Relaxed surfaces of AuSeTl (Cmcm)

Miller indices refer to the conventional cell with roughly a = 6.1 Å, b = 7.8 Å, c = 7.0 Å. A slab's termination, or an adsorbate's site, needn't be the most stable one. Unless it was free, the lattice is the bulk crystal's, which may come from another functional.

A (100) slab (10 Au, 10 Se and 10 Tl atoms), relaxed in r2SCAN:
30
Lattice="7.0295 0 0 0 7.6674 0 0 0 27.6022" pbc="T T F"
Se 1.757 1.696 7.214
Se 5.272 5.971 7.214
Au 0 0 7.292
Au 3.515 0 7.292
Tl 5.272 2.522 7.393
Tl 1.757 5.145 7.393
Tl 1.757 1.251 10.401
Tl 5.272 6.416 10.401
Se 5.272 2.141 10.488
Au 0 3.834 10.497
Au 3.515 3.834 10.497
Se 1.757 5.526 10.488
Au 0 0 13.801
Au 3.515 0 13.801
Se 1.757 1.7 13.801
Tl 5.272 2.558 13.801
Tl 1.757 5.11 13.801
Se 5.272 5.968 13.801
Se 5.272 2.141 17.114
Au 0 3.834 17.105
Au 3.515 3.834 17.105
Se 1.757 5.526 17.114
Tl 1.757 1.251 17.201
Tl 5.272 6.416 17.201
Tl 5.272 2.522 20.209
Tl 1.757 5.145 20.209
Au 0 0 20.31
Au 3.515 0 20.31
Se 1.757 1.696 20.389
Se 5.272 5.971 20.389

A (110) slab (6 Au, 6 Se and 6 Tl atoms), relaxed in r2SCAN:
18
Lattice="5.0587 0 0 0 7.0295 0 0 0 27.7598" pbc="T T F"
Tl 2.039 1.757 7.425
Se 1.305 5.272 7.81
Au 5.049 3.535 8.886
Au 5.049 7.009 8.886
Se 3.712 1.757 9.927
Tl 3.027 5.272 10.497
Tl 1.202 1.757 12.222
Se 0.604 5.272 12.861
Au 4.307 0 13.88
Au 4.307 3.515 13.88
Se 2.951 1.757 14.899
Tl 2.353 5.272 15.538
Tl 0.528 1.757 17.263
Se 4.901 5.272 17.833
Au 3.565 0.02 18.874
Au 3.565 3.494 18.874
Se 2.25 1.757 19.95
Tl 1.516 5.272 20.335
